Relaxed structures: Al(111) on LiCl(110) (rock salt structure)

The metal film is strained to fit the substrate, and the learned potential PET-MAD placed it. DFT then relaxed the substrate's upper half and the film's two nearest planes, with the rest of the film rigid.

The substrate's slab alone (15 Cl and 15 Li atoms), relaxed in r2SCAN+rVV10:
30
Lattice="0 5.0798 0 -10.776 0 0 0 0 28.1561" pbc="T T F"
Cl -7.192 2.537 5.5
Cl -3.6 2.537 5.5
Cl -0.008 2.537 5.5
Li -7.189 5.066 5.786
Li -3.597 5.066 5.786
Li -0.005 5.066 5.786
Li -8.997 2.533 7.188
Li -5.405 2.533 7.188
Li -1.813 2.533 7.188
Cl -8.986 5.078 7.337
Cl -5.394 5.078 7.337
Cl -1.802 5.078 7.337
Li -7.184 0 9.146
Li -3.592 0 9.146
Li 0 0 9.146
Cl -7.184 2.54 9.146
Cl -3.592 2.54 9.146
Cl 0 2.54 9.146
Cl -8.983 0.001 10.953
Cl -5.391 0.001 10.953
Cl -1.799 0.001 10.953
Li -8.999 2.536 11.1
Li -5.407 2.536 11.1
Li -1.815 2.536 11.1
Li -7.191 5.041 12.503
Li -3.599 5.041 12.503
Li -0.007 5.041 12.503
Cl -7.2 2.545 12.787
Cl -3.608 2.545 12.787
Cl -0.016 2.545 12.787

The strained film alone (32 Al atoms), relaxed in r2SCAN+rVV10:
32
Lattice="0 5.0798 0 -10.776 0 0 0 0 28.1561" pbc="T T F"
Al -9.417 1.91 14.878
Al -6.723 1.91 14.878
Al -4.029 1.91 14.878
Al -1.335 1.91 14.878
Al -10.764 4.449 14.878
Al -8.07 4.449 14.878
Al -5.376 4.449 14.878
Al -2.682 4.449 14.878
Al -10.765 1.046 17.222
Al -8.071 1.046 17.222
Al -5.377 1.046 17.222
Al -2.683 1.046 17.222
Al -9.418 3.586 17.222
Al -6.724 3.586 17.222
Al -4.03 3.586 17.222
Al -1.336 3.586 17.222
Al -9.421 0.144 19.54
Al -6.727 0.144 19.54
Al -4.033 0.144 19.54
Al -1.339 0.144 19.54
Al -10.768 2.684 19.54
Al -8.074 2.684 19.54
Al -5.38 2.684 19.54
Al -2.686 2.684 19.54
Al -9.421 1.837 21.844
Al -6.727 1.837 21.844
Al -4.033 1.837 21.844
Al -1.339 1.837 21.844
Al -10.768 4.377 21.844
Al -8.074 4.377 21.844
Al -5.38 4.377 21.844
Al -2.686 4.377 21.844
